Relaxed structures: R-3c LaAlO3(11-20) on Fm-3m BaF2(110)

2 cells of LaAlO3(11-20) on 3 of BaF2(110), with [2-201] along [1-1-2]; the film is strained by −0.1% and −0.4% in the plane and +0.2% along its normal. The learned potential PET-MAD placed the film on the substrate, for up to three pairs of terminations. DFT then relaxed up to 6 Å on each side of the interface, with the rest of the substrate held and the rest of the film rigid, and the same atoms of each slab alone.

The interface (28 Al, 27 Ba, 54 F, 28 La and 84 O atoms), relaxed in r2SCAN+rVV10:
221
Lattice="4.3524 6.1552 0 -8.7048 6.1552 0 0 0 51.2" pbc="T T F"
F -6.527 4.73 6.775
F -2.175 4.73 6.775
F 2.177 4.73 6.775
F -6.528 7.579 6.785
F -2.176 7.579 6.785
F 2.176 7.579 6.785
Ba -0.001 0 6.863
Ba -4.354 6.155 6.863
Ba -0.001 6.155 6.863
Ba -2.179 3.079 8.84
Ba 2.174 3.079 8.84
Ba -2.179 9.234 8.84
F 0 1.529 8.92
F -4.354 4.629 8.919
F -0.001 4.629 8.919
F -4.352 7.684 8.92
F 0 7.684 8.92
F -4.354 10.784 8.919
Ba -0.002 0 11.114
F -2.177 1.545 11.082
F -2.175 4.61 11.082
F 2.177 4.61 11.082
Ba -4.354 6.156 11.114
Ba -0.002 6.156 11.114
F -6.53 7.7 11.082
F -2.177 7.7 11.082
F -2.176 10.765 11.082
F 0 1.539 13.28
Ba -2.176 3.078 13.28
Ba 2.176 3.078 13.28
F -4.352 4.616 13.28
F 0 4.616 13.28
F -4.352 7.694 13.28
F 0 7.694 13.28
Ba -2.176 9.233 13.28
F -4.352 10.772 13.28
Ba 0 0 15.456
F -2.176 1.539 15.456
F -6.529 4.616 15.456
F -2.176 4.616 15.456
F 2.176 4.616 15.456
Ba -4.352 6.155 15.456
Ba 0 6.155 15.456
F -6.529 7.694 15.456
F -2.176 7.694 15.456
F 0 1.539 17.633
Ba -2.176 3.078 17.633
Ba 2.176 3.078 17.633
F -4.352 4.616 17.633
F 0 4.616 17.633
F -4.352 7.694 17.633
F 0 7.694 17.633
Ba -2.176 9.233 17.633
F -4.352 10.772 17.633
F -2.184 1.558 19.811
F -6.497 4.6 19.814
F -2.169 4.596 19.811
F 2.142 4.64 19.812
Ba -4.375 6.178 19.791
F -6.565 7.706 19.813
F -2.145 7.665 19.808
Ba -4.334 12.283 19.793
Ba 0 6.154 19.859
F -0.098 1.574 21.945
Ba -2.177 3.076 21.885
F -4.263 4.568 21.937
F -4.411 7.772 21.873
F -4.301 10.685 21.875
Ba 2.111 3.158 22.056
F -0.175 4.66 22.115
F 0.179 7.643 22.118
Ba -2.118 9.139 22.051
F 2.192 4.929 23.937
F -2.198 7.337 23.906
Ba -4.505 6.26 23.981
Ba -4.21 12.185 23.988
F -6.477 4.584 24.054
F -6.587 7.703 24.054
Ba -0.003 6.147 24.472
F -2.071 5.125 25.903
F 2.074 7.124 25.907
O 0.226 3.621 26.271
O -0.232 8.614 26.268
O -4.208 6.728 26.373
O -4.498 11.669 26.372
O 0.001 6.119 27.244
La 2.163 4.596 27.27
La -2.168 7.646 27.285
O -4.354 9.198 27.307
La -0.059 1.558 27.414
La -4.298 4.529 27.409
Al -1.012 4.518 27.358
Al 1.009 7.724 27.361
O -6.53 6.122 27.465
Al -5.305 7.574 27.523
Al -3.404 10.824 27.522
O -2.18 3.046 27.572
O -6.605 8.556 28.471
O -2.103 9.843 28.471
O -2.23 5.507 28.566
O 2.226 6.736 28.568
O -0.067 3.959 28.891
O 0.061 8.281 28.89
O -4.447 7.031 28.993
O -4.262 11.367 28.992
O -0.002 1.514 29.939
O -4.354 4.572 29.937
La -2.178 3.043 30.08
Al 1.07 3.06 30.062
La -6.531 6.12 30.103
Al -3.261 6.123 30.082
La -0.001 6.12 30.052
Al 3.257 6.118 30.082
La -4.355 9.199 30.118
Al -1.073 9.182 30.062
O 2.18 4.565 30.192
O -2.184 7.677 30.19
O -2.152 5.227 31.319
O 2.148 7.013 31.32
O -6.497 8.298 31.295
O -2.211 10.098 31.296
O 0.028 3.673 31.525
O -0.031 8.569 31.524
O -4.315 6.743 31.552
O -4.393 11.653 31.55
O -0.003 6.121 32.616
O -4.356 9.199 32.616
La -0.001 1.504 32.767
La -4.353 4.582 32.767
Al -1.091 4.582 32.764
La 2.176 4.582 32.763
Al -5.443 7.659 32.764
La -2.177 7.66 32.763
Al 1.086 7.66 32.764
Al -3.267 10.737 32.764
O -2.179 3.043 32.909
O -6.531 6.12 32.909
O -2.163 5.464 34.047
O -6.516 8.542 34.047
O 2.156 6.779 34.051
O -2.196 9.856 34.051
O 0.014 3.928 34.161
O -4.338 7.006 34.161
O -0.02 8.316 34.157
O -4.373 11.394 34.157
O -0.003 1.505 35.297
O -4.356 4.582 35.297
La -2.177 3.044 35.444
Al 1.086 3.043 35.445
La -6.529 6.121 35.444
Al -3.267 6.121 35.445
La -0.001 6.121 35.448
Al 3.262 6.121 35.444
La -4.353 9.198 35.448
Al -1.091 9.198 35.444
O 2.174 4.582 35.59
O -2.179 7.659 35.59
O -2.196 5.24 36.732
O 2.189 7.003 36.728
O -6.549 8.317 36.732
O -2.163 10.081 36.728
O -0.02 3.7 36.838
O -4.373 6.778 36.838
O 0.014 8.544 36.842
O -4.338 11.622 36.842
O -0.003 6.121 37.978
O -4.356 9.199 37.978
La -0.001 1.504 38.129
La -4.353 4.582 38.129
Al -1.091 4.582 38.126
La 2.176 4.582 38.125
Al -5.443 7.659 38.126
La -2.177 7.66 38.125
Al 1.086 7.66 38.126
Al -3.267 10.737 38.126
O -2.179 3.043 38.271
O -6.531 6.12 38.271
O -2.229 5.49 39.334
O 2.221 6.75 39.334
O -6.581 8.568 39.334
O -2.131 9.828 39.334
O -0.043 3.939 39.578
O -4.396 7.017 39.578
O 0.039 8.306 39.578
O -4.314 11.384 39.578
O -0.006 1.507 40.713
O -4.359 4.584 40.713
La -2.177 3.045 40.781
Al 1.088 3.05 40.806
La -6.529 6.123 40.781
Al -3.264 6.128 40.806
La -0.002 6.122 40.802
Al 3.257 6.116 40.806
La -4.354 9.2 40.802
Al -1.096 9.193 40.806
O 2.174 4.582 40.908
O -2.178 7.659 40.908
O -2.096 5.226 41.902
O 2.084 7.015 41.9
O -6.448 8.303 41.902
O -2.268 10.093 41.9
O 0.05 3.721 42.382
O -4.303 6.799 42.382
O -0.056 8.527 42.385
O -4.409 11.605 42.385
Al -1.274 4.693 43.408
Al 1.266 7.554 43.408
Al -5.626 7.771 43.408
Al -3.086 10.632 43.408
La 2.173 4.586 43.531
O -0.006 6.124 43.474
La -2.179 7.664 43.531
O -4.358 9.201 43.474
La -0.001 1.507 43.576
O -2.177 3.045 43.596
La -4.354 4.585 43.576
O -6.53 6.122 43.596
O -2.451 5.565 44.503
O 2.442 6.679 44.502
O -6.803 8.642 44.503
O -1.91 9.757 44.502

The strained slab of R-3c LaAlO3(11-20) alone (28 Al, 28 La and 84 O atoms), relaxed in r2SCAN+rVV10:
140
Lattice="4.3524 6.1552 0 -8.7048 6.1552 0 0 0 32" pbc="T T F"
O 0.254 3.6 6.934
O -4.098 6.677 6.934
O -0.269 8.627 6.934
O -4.621 11.705 6.934
La -0.007 1.497 7.89
La -4.359 4.575 7.89
La 2.169 4.575 7.852
O -0.007 6.113 7.852
La -2.183 7.652 7.852
O -4.359 9.191 7.852
O -2.183 3.036 7.962
Al -0.912 4.466 8.028
O -6.536 6.114 7.962
Al -5.265 7.544 8.028
Al 0.898 7.761 8.027
Al -3.454 10.838 8.027
O -2.243 5.439 9.039
O 2.228 6.789 9.039
O -6.595 8.516 9.039
O -2.124 9.867 9.039
O -0.099 3.932 9.536
O -4.452 7.009 9.536
O 0.085 8.296 9.535
O -4.268 11.373 9.535
O -0.007 1.497 10.518
O -4.359 4.575 10.518
La -2.184 3.036 10.63
Al 1.073 3.03 10.63
La -6.536 6.113 10.63
Al -3.279 6.108 10.631
Al 3.265 6.119 10.63
Al -1.088 9.197 10.63
O 2.169 4.575 10.713
La -0.008 6.114 10.654
O -2.184 7.652 10.713
La -4.36 9.191 10.654
O -2.138 5.218 11.85
O -6.491 8.296 11.85
O 2.124 7.008 11.851
O -2.229 10.086 11.851
O 0.044 3.664 12.108
O -4.308 6.741 12.108
O -0.059 8.564 12.107
O -4.411 11.641 12.107
O -0.009 6.115 13.171
O -4.362 9.192 13.171
La -0.007 1.497 13.322
La -4.359 4.575 13.322
Al -1.096 4.575 13.319
La 2.17 4.575 13.318
Al -5.449 7.653 13.319
La -2.183 7.653 13.318
Al 1.08 7.653 13.319
Al -3.272 10.73 13.319
O -2.184 3.036 13.464
O -6.537 6.114 13.464
O -2.169 5.457 14.602
O 2.15 6.772 14.606
O -6.521 8.535 14.602
O -2.202 9.849 14.606
O 0.008 3.921 14.716
O -4.344 6.999 14.716
O -0.026 8.31 14.712
O -4.378 11.387 14.712
O -0.009 1.498 15.852
O -4.362 4.576 15.852
La -2.183 3.037 15.999
Al 1.08 3.036 16
La -6.535 6.114 15.999
Al -3.272 6.114 16
La -0.007 6.114 16.003
Al 3.256 6.114 16
La -4.359 9.191 16.003
Al -1.096 9.191 16
O 2.168 4.575 16.145
O -2.184 7.652 16.145
O -2.202 5.233 17.287
O 2.183 6.996 17.283
O -6.554 8.311 17.287
O -2.169 10.074 17.283
O -0.026 3.693 17.393
O -4.378 6.771 17.393
O 0.008 8.538 17.397
O -4.344 11.615 17.397
O -0.009 6.115 18.533
O -4.362 9.192 18.533
La -0.007 1.497 18.684
La -4.359 4.575 18.684
Al -1.096 4.575 18.681
La 2.17 4.575 18.68
Al -5.449 7.653 18.681
La -2.183 7.653 18.68
Al 1.08 7.653 18.681
Al -3.272 10.73 18.681
O -2.184 3.036 18.826
O -6.537 6.114 18.826
O -2.234 5.483 19.889
O 2.216 6.744 19.889
O -6.587 8.561 19.889
O -2.137 9.821 19.889
O -0.049 3.932 20.134
O -4.402 7.01 20.134
O 0.033 8.3 20.133
O -4.32 11.377 20.133
O -0.012 1.5 21.268
La -2.183 3.039 21.336
O -4.364 4.578 21.268
La -6.535 6.116 21.336
Al 1.082 3.043 21.361
Al -3.27 6.121 21.361
La -0.007 6.116 21.357
Al 3.251 6.109 21.361
La -4.36 9.193 21.357
Al -1.101 9.186 21.361
O 2.168 4.575 21.463
O -2.184 7.653 21.463
O -2.101 5.219 22.457
O 2.078 7.008 22.455
O -6.454 8.297 22.457
O -2.274 10.086 22.455
O 0.044 3.714 22.937
O -4.308 6.792 22.937
O -0.062 8.521 22.94
O -4.414 11.598 22.94
Al -1.28 4.686 23.963
O -0.011 6.117 24.029
Al 1.261 7.548 23.963
Al -5.632 7.764 23.963
O -4.364 9.195 24.029
Al -3.092 10.625 23.963
La -0.007 1.5 24.131
La -4.36 4.578 24.131
La 2.167 4.58 24.086
La -2.185 7.657 24.086
O -2.183 3.038 24.151
O -6.535 6.115 24.151
O -2.456 5.558 25.058
O 2.437 6.672 25.057
O -6.809 8.636 25.058
O -1.916 9.75 25.057

The interface (28 Al, 27 Ba, 54 F, 28 La and 84 O atoms), relaxed in r2SCAN+rVV10:
221
Lattice="4.3524 6.1552 0 -8.7048 6.1552 0 0 0 51.2" pbc="T T F"
Ba -0.001 0 6.846
F -6.527 4.73 6.758
F -2.175 4.73 6.758
F 2.177 4.73 6.758
Ba -4.354 6.155 6.846
Ba -0.001 6.155 6.846
F -6.528 7.579 6.769
F -2.176 7.579 6.769
F 2.176 7.579 6.769
Ba -2.179 3.079 8.824
Ba 2.174 3.079 8.824
Ba -2.179 9.234 8.824
F 0 1.529 8.903
F -4.354 4.629 8.902
F -0.001 4.629 8.902
F -4.352 7.684 8.903
F 0 7.684 8.903
F -4.354 10.784 8.902
Ba -0.002 0 11.098
F -2.177 1.545 11.066
F -2.175 4.61 11.065
F 2.177 4.61 11.065
Ba -4.354 6.156 11.098
Ba -0.002 6.156 11.098
F -6.53 7.7 11.066
F -2.177 7.7 11.066
F -2.176 10.765 11.065
F 0 1.539 13.264
Ba -2.176 3.078 13.264
Ba 2.176 3.078 13.264
F -4.352 4.616 13.264
F 0 4.616 13.264
F -4.352 7.694 13.264
F 0 7.694 13.264
Ba -2.176 9.233 13.264
F -4.352 10.772 13.264
Ba 0 0 15.44
F -2.176 1.539 15.44
F -6.529 4.616 15.44
F -2.176 4.616 15.44
F 2.176 4.616 15.44
Ba -4.352 6.155 15.44
Ba 0 6.155 15.44
F -6.529 7.694 15.44
F -2.176 7.694 15.44
F 0 1.539 17.616
Ba -2.176 3.078 17.616
Ba 2.176 3.078 17.616
F -4.352 4.616 17.616
F 0 4.616 17.616
F -4.352 7.694 17.616
F 0 7.694 17.616
Ba -2.176 9.233 17.616
F -4.352 10.772 17.616
F -2.182 1.558 19.794
F -6.493 4.603 19.797
F -2.168 4.598 19.793
F 2.144 4.644 19.794
Ba -4.373 6.181 19.776
Ba 0.001 6.156 19.844
F -6.562 7.71 19.798
F -2.143 7.668 19.793
Ba -4.331 12.286 19.775
F -0.09 1.583 21.924
Ba -2.174 3.079 21.866
F -4.258 4.576 21.924
F -4.407 7.777 21.859
F -4.295 10.69 21.858
Ba 2.117 3.169 22.039
Ba -2.113 9.145 22.037
F -0.177 4.666 22.105
F 0.181 7.649 22.102
F 2.197 4.971 23.895
F -2.189 7.343 23.889
F -6.472 4.595 24.037
Ba -4.498 6.27 23.971
F -6.579 7.72 24.04
Ba -4.198 12.2 23.968
Ba 0.004 6.159 24.464
F -2.069 5.169 25.92
F 2.076 7.165 25.918
O 0.239 3.665 26.259
O -0.231 8.672 26.26
O -4.203 6.769 26.358
O -4.493 11.723 26.358
O 0.004 6.168 27.232
La 2.171 4.646 27.281
La -2.162 7.69 27.281
O -4.347 9.246 27.282
La -0.053 1.604 27.411
La -4.291 4.577 27.413
Al -0.998 4.562 27.355
Al 1.006 7.774 27.354
O -6.524 6.167 27.466
Al -5.293 7.62 27.511
Al -3.402 10.871 27.511
O -2.171 3.09 27.578
O -6.58 8.598 28.493
O -2.116 9.893 28.494
O -2.203 5.546 28.597
O 2.213 6.789 28.596
O -0.036 4.008 28.863
O 0.045 8.327 28.863
O -4.415 7.08 28.962
O -4.28 11.41 28.962
O 0.006 1.561 29.925
O -4.348 4.619 29.926
La 0.005 6.168 30.049
La -2.171 3.091 30.086
Al 1.066 3.114 30.062
La -6.524 6.168 30.106
Al -3.265 6.178 30.085
Al 3.275 6.158 30.084
La -4.348 9.246 30.114
Al -1.057 9.222 30.062
O 2.187 4.611 30.207
O -2.178 7.725 30.207
O -2.198 5.306 31.384
O 2.207 7.03 31.383
O -6.539 8.374 31.354
O -2.157 10.118 31.353
O -0.025 3.743 31.462
O -4.369 6.811 31.49
O 0.034 8.592 31.464
O -4.328 11.68 31.491
O 0.006 6.167 32.617
O -4.346 9.245 32.617
La 0.005 1.553 32.768
La -4.348 4.63 32.768
Al -1.083 4.629 32.765
La 2.181 4.631 32.764
Al -5.435 7.706 32.765
La -2.171 7.708 32.764
Al 1.093 7.707 32.765
Al -3.259 10.784 32.765
O -2.171 3.09 32.911
O -6.524 6.168 32.911
O 0.107 3.912 34.048
O -4.246 6.989 34.048
O -0.094 8.422 34.052
O -4.447 11.5 34.052
O -2.068 5.452 34.162
O 2.081 6.883 34.158
O -6.42 8.53 34.162
O -2.271 9.96 34.158
O 0.006 1.55 35.298
O -4.346 4.628 35.298
La -2.171 3.092 35.445
Al 1.093 3.09 35.446
La -6.524 6.17 35.445
Al -3.259 6.168 35.446
La 0.005 6.169 35.449
Al 3.269 6.168 35.446
La -4.348 9.247 35.449
Al -1.083 9.245 35.446
O 2.181 4.629 35.591
O -2.171 7.706 35.591
O -0.094 3.806 36.733
O -4.447 6.883 36.733
O 0.107 8.528 36.73
O -4.246 11.606 36.73
O -2.271 5.344 36.84
O 2.285 6.991 36.843
O -6.624 8.422 36.84
O -2.068 10.069 36.843
O 0.006 6.167 37.979
O -4.346 9.245 37.979
La 0.005 1.553 38.13
La -4.348 4.63 38.13
Al -1.083 4.629 38.127
La 2.181 4.631 38.126
Al -5.435 7.706 38.127
La -2.171 7.708 38.126
Al 1.093 7.707 38.127
Al -3.259 10.784 38.127
O -2.171 3.09 38.272
O -6.524 6.168 38.272
O -2.164 5.517 39.391
O 2.177 6.818 39.391
O -6.517 8.595 39.391
O -2.176 9.895 39.391
O 0.01 3.953 39.522
O -4.343 7.03 39.522
O 0.002 8.382 39.523
O -4.35 11.46 39.523
O 0.007 1.55 40.705
O -4.346 4.628 40.705
La -2.17 3.092 40.786
Al 1.108 3.088 40.807
La -6.522 6.17 40.786
Al -3.244 6.166 40.807
La 0.006 6.17 40.802
Al 3.256 6.168 40.808
La -4.347 9.248 40.802
Al -1.096 9.246 40.808
O 2.183 4.628 40.919
O -2.169 7.705 40.919
O -2.102 5.271 41.929
O 2.114 7.063 41.929
O -6.455 8.349 41.929
O -2.238 10.141 41.929
O 0.046 3.77 42.363
O -4.307 6.848 42.363
O -0.031 8.565 42.363
O -4.384 11.643 42.363
Al -1.269 4.738 43.422
Al 1.282 7.596 43.422
Al -5.621 7.816 43.422
Al -3.07 10.674 43.422
La 2.181 4.631 43.531
O 0.004 6.167 43.485
La -2.171 7.709 43.531
O -4.348 9.245 43.485
La 0.008 1.552 43.577
O -2.168 3.088 43.62
La -4.344 4.63 43.577
O -6.521 6.165 43.62
O -2.446 5.62 44.513
O 2.459 6.716 44.515
O -6.799 8.697 44.513
O -1.893 9.794 44.515

The strained slab of R-3c LaAlO3(11-20) alone (28 Al, 28 La and 84 O atoms), relaxed in r2SCAN+rVV10:
140
Lattice="4.3524 6.1552 0 -8.7048 6.1552 0 0 0 32" pbc="T T F"
O 0.275 3.648 6.923
O -4.077 6.726 6.923
O -0.262 8.694 6.924
O -4.615 11.771 6.924
O 0.008 6.171 7.827
O -4.345 9.248 7.828
La 0.007 1.555 7.893
La -4.345 4.633 7.893
La 2.183 4.633 7.851
La -2.169 7.71 7.851
O -2.17 3.094 7.956
Al -0.892 4.522 8.014
O -6.523 6.172 7.956
Al -5.245 7.599 8.014
Al 0.906 7.82 8.014
Al -3.446 10.898 8.015
O -2.211 5.493 9.061
O 2.226 6.851 9.06
O -6.563 8.57 9.061
O -2.127 9.928 9.06
O -0.067 3.991 9.508
O -4.42 7.068 9.508
O 0.08 8.35 9.508
O -4.273 11.427 9.508
O 0.008 1.554 10.505
O -4.344 4.631 10.505
La -2.17 3.094 10.633
Al 1.076 3.095 10.63
La -6.522 6.171 10.633
Al -3.276 6.173 10.63
La 0.006 6.171 10.65
Al 3.29 6.169 10.63
La -4.346 9.249 10.65
Al -1.063 9.247 10.63
O 2.182 4.633 10.727
O -2.171 7.711 10.727
O -2.172 5.306 11.909
O 2.185 7.038 11.908
O -6.525 8.383 11.909
O -2.167 10.116 11.908
O -0.001 3.741 12.047
O -4.353 6.819 12.047
O 0.012 8.6 12.049
O -4.341 11.678 12.048
O 0.007 6.17 13.171
O -4.345 9.248 13.171
La 0.006 1.556 13.322
La -4.347 4.633 13.322
Al -1.082 4.632 13.319
La 2.182 4.634 13.318
Al -5.434 7.71 13.319
La -2.17 7.712 13.318
Al 1.094 7.71 13.319
Al -3.258 10.787 13.319
O -2.17 3.093 13.464
O -6.523 6.171 13.464
O 0.108 3.915 14.602
O -4.245 6.992 14.602
O -0.093 8.425 14.606
O -4.445 11.503 14.606
O -2.067 5.455 14.716
O 2.082 6.886 14.712
O -6.419 8.533 14.716
O -2.27 9.964 14.712
O 0.007 1.554 15.852
O -4.345 4.631 15.852
La -2.17 3.095 15.999
Al 1.094 3.093 16
La -6.523 6.173 15.999
Al -3.258 6.171 16
La 0.006 6.172 16.003
Al 3.27 6.171 16
La -4.347 9.25 16.003
Al -1.082 9.248 16
O 2.182 4.632 16.145
O -2.17 7.71 16.145
O -0.093 3.809 17.287
O -4.445 6.886 17.287
O 0.108 8.531 17.283
O -4.245 11.609 17.283
O -2.27 5.347 17.393
O 2.286 6.994 17.397
O -6.622 8.425 17.393
O -2.067 10.072 17.397
O 0.007 6.17 18.533
O -4.345 9.248 18.533
La 0.006 1.556 18.684
La -4.347 4.633 18.684
Al -1.082 4.632 18.681
La 2.182 4.634 18.68
Al -5.434 7.71 18.681
La -2.17 7.712 18.68
Al 1.094 7.71 18.681
Al -3.258 10.787 18.681
O -2.17 3.093 18.826
O -6.523 6.171 18.826
O -2.163 5.52 19.945
O 2.178 6.821 19.944
O -6.516 8.598 19.945
O -2.175 9.899 19.944
O 0.011 3.956 20.076
O -4.341 7.034 20.076
O 0.003 8.386 20.077
O -4.349 11.463 20.077
O 0.008 1.553 21.258
La -2.168 3.095 21.34
O -4.345 4.631 21.258
La -6.521 6.173 21.34
Al 1.109 3.091 21.361
Al -3.243 6.169 21.361
La 0.007 6.173 21.355
Al 3.257 6.171 21.362
Al -1.095 9.249 21.362
La -4.345 9.251 21.355
O 2.184 4.631 21.473
O -2.168 7.708 21.473
O -2.101 5.274 22.483
O 2.115 7.066 22.483
O -6.454 8.352 22.483
O -2.237 10.144 22.483
O 0.047 3.774 22.917
O -4.306 6.851 22.917
O -0.03 8.568 22.917
O -4.382 11.646 22.917
Al -1.268 4.741 23.976
O 0.005 6.17 24.038
Al 1.283 7.599 23.976
Al -5.62 7.819 23.976
O -4.347 9.248 24.038
Al -3.069 10.677 23.976
La 0.009 1.555 24.13
La -4.343 4.633 24.13
La 2.182 4.634 24.084
La -2.17 7.712 24.084
O -2.167 3.091 24.174
O -6.519 6.169 24.174
O -2.445 5.623 25.067
O 2.46 6.719 25.069
O -6.798 8.7 25.067
O -1.892 9.797 25.069

The interface (28 Al, 27 Ba, 54 F, 28 La and 84 O atoms), relaxed in r2SCAN+rVV10:
221
Lattice="4.3524 6.1552 0 -8.7048 6.1552 0 0 0 51.2" pbc="T T F"
F -6.527 4.73 6.773
F -2.175 4.73 6.773
F 2.177 4.73 6.773
F -6.528 7.579 6.784
F -2.176 7.579 6.784
F 2.176 7.579 6.784
Ba -0.001 0 6.861
Ba -4.354 6.155 6.861
Ba -0.001 6.155 6.861
Ba -2.179 3.079 8.838
Ba 2.174 3.079 8.838
Ba -2.179 9.234 8.838
F 0 1.529 8.918
F -4.354 4.629 8.917
F -0.001 4.629 8.917
F -4.352 7.684 8.918
F 0 7.684 8.918
F -4.354 10.784 8.917
Ba -0.002 0 11.112
F -2.177 1.545 11.08
F -2.175 4.61 11.08
F 2.177 4.61 11.08
Ba -4.354 6.156 11.112
Ba -0.002 6.156 11.112
F -6.53 7.7 11.08
F -2.177 7.7 11.08
F -2.176 10.765 11.08
F 0 1.539 13.278
Ba -2.176 3.078 13.278
Ba 2.176 3.078 13.278
F -4.352 4.616 13.278
F 0 4.616 13.278
F -4.352 7.694 13.278
F 0 7.694 13.278
Ba -2.176 9.233 13.278
F -4.352 10.772 13.278
Ba 0 0 15.454
F -2.176 1.539 15.454
F -6.529 4.616 15.454
F -2.176 4.616 15.454
F 2.176 4.616 15.454
Ba -4.352 6.155 15.454
Ba 0 6.155 15.454
F -6.529 7.694 15.454
F -2.176 7.694 15.454
F 0 1.539 17.631
Ba -2.176 3.078 17.631
Ba 2.176 3.078 17.631
F -4.352 4.616 17.631
F 0 4.616 17.631
F -4.352 7.694 17.631
F 0 7.694 17.631
Ba -2.176 9.233 17.631
F -4.352 10.772 17.631
F -2.219 4.692 19.733
F 2.177 7.644 19.738
F -6.46 4.568 19.809
Ba -0.012 6.149 19.801
F -6.501 7.746 19.813
Ba -4.289 12.262 19.813
F 2.148 4.58 19.893
Ba -4.392 6.212 19.896
F -2.22 7.748 19.882
F -0.068 1.69 21.771
Ba -2.23 3.077 21.768
F -0.06 7.713 21.865
F -4.457 10.657 21.925
F -0.041 4.593 22.076
Ba -6.539 9.16 22.072
Ba -2.124 9.309 22.052
F -4.203 4.649 22.196
F -4.238 7.774 22.171
F -6.642 6.096 22.419
F 2.12 7.658 23.649
Ba -0.118 0.179 23.845
Ba 0.277 6.067 24.204
Ba -4.856 6.239 24.183
F 2.552 4.581 24.372
F -1.501 8.02 24.436
F -6.97 7.723 24.959
F -1.776 5.563 25.903
O -5.796 4.384 26.115
O -1.349 1.005 26.237
O 0.57 4.173 26.203
O -3.843 7.231 26.242
La -1.767 8.181 26.826
O 0.391 6.781 26.912
O -3.949 9.773 27.058
La 0.49 2.057 27.194
La 2.581 5.045 27.176
Al -0.617 5.023 27.286
O -1.787 3.468 27.443
Al -7.009 4.973 27.401
La -3.854 5.061 27.439
Al 1.7 7.989 27.383
Al -4.853 8.093 27.437
O -6.138 6.658 27.478
O -1.709 5.981 28.503
O 0.366 8.838 28.516
O -6.066 9.057 28.453
O -3.962 11.909 28.543
O -1.794 10.346 28.74
O 0.453 4.487 28.755
O 2.471 7.209 28.781
O -3.906 7.52 28.842
O 0.452 1.995 29.791
O -3.875 5.052 29.841
La -1.69 3.483 30.015
Al 1.554 3.526 29.968
La -6.073 6.587 30.02
Al -2.767 6.612 29.996
La 0.415 6.613 29.995
Al 3.729 6.577 29.966
Al -0.627 9.634 29.974
La -3.881 9.702 30.01
O 2.696 5 30.163
O -1.671 8.104 30.214
O -6.066 8.749 31.233
O -1.624 1.288 31.345
O -3.804 2.831 31.317
O -5.995 4.371 31.331
O -1.71 5.669 31.252
O -8.164 5.914 31.32
O 0.473 4.147 31.405
O -3.872 7.218 31.433
O 0.47 6.587 32.527
O -3.882 9.665 32.527
La 0.473 1.97 32.678
La -3.88 5.048 32.678
Al -0.617 5.047 32.674
La 2.649 5.048 32.673
Al -4.969 8.125 32.674
La -1.703 8.126 32.673
Al 1.559 8.125 32.675
Al -2.793 11.203 32.675
O -1.705 3.509 32.82
O -6.057 6.586 32.82
O -1.69 5.93 33.958
O 2.63 7.244 33.962
O -6.042 9.008 33.958
O -1.723 10.322 33.962
O 0.488 4.394 34.072
O -3.865 7.471 34.072
O 0.453 8.782 34.068
O -3.899 11.86 34.068
O 0.47 1.971 35.208
O -3.882 5.048 35.208
La -1.703 3.509 35.354
Al 1.559 3.509 35.356
La -6.056 6.587 35.354
Al -2.793 6.586 35.356
La 0.473 6.586 35.359
Al 3.735 6.586 35.355
La -3.88 9.664 35.359
Al -0.617 9.664 35.355
O 2.647 5.047 35.501
O -1.705 8.125 35.501
O -1.69 1.313 36.639
O -6.042 4.391 36.639
O -1.723 5.705 36.642
O -6.075 8.783 36.642
O 0.453 4.166 36.749
O -3.899 7.243 36.749
O -3.865 2.855 36.753
O -8.217 5.932 36.753
O 0.47 6.587 37.889
O -3.882 9.665 37.889
La 0.473 1.97 38.04
La -3.88 5.048 38.04
Al -0.617 5.047 38.036
La 2.649 5.048 38.035
Al -4.969 8.125 38.036
La -1.703 8.126 38.035
Al 1.559 8.125 38.036
Al -2.793 11.203 38.036
O -1.705 3.509 38.182
O -6.057 6.586 38.182
O 2.677 7.231 39.268
O -1.675 10.309 39.268
O 0.532 4.347 39.351
O -1.648 5.896 39.378
O -3.82 7.425 39.351
O -6 8.974 39.378
O 0.477 8.764 39.458
O -3.875 11.842 39.458
O 0.513 1.939 40.599
O -3.84 5.017 40.599
La -1.727 3.546 40.686
Al 1.56 3.515 40.716
La -6.079 6.624 40.686
Al -2.793 6.593 40.716
La 0.456 6.587 40.71
Al 3.736 6.579 40.718
La -3.896 9.665 40.71
Al -0.616 9.657 40.718
O 2.633 5.059 40.841
O -1.719 8.136 40.841
O -1.758 1.351 41.855
O 0.348 4.238 41.907
O -6.11 4.429 41.855
O -4.005 7.316 41.907
O -3.917 2.822 42.223
O -1.754 5.8 42.161
O -8.269 5.9 42.223
O -6.106 8.877 42.161
Al -2.655 1.909 43.322
Al -0.497 4.934 43.339
Al -7.008 4.986 43.322
Al -4.849 8.012 43.339
La 2.601 5.085 43.445
O 0.374 6.648 43.425
La -1.751 8.162 43.445
O -3.978 9.726 43.425
La 0.43 2.01 43.467
La -3.922 5.088 43.467
O -1.839 3.613 43.592
O -6.191 6.691 43.592
O 0.745 4.107 44.43
O -3.608 7.185 44.43
O 2.893 7.169 44.394
O -1.459 10.246 44.394
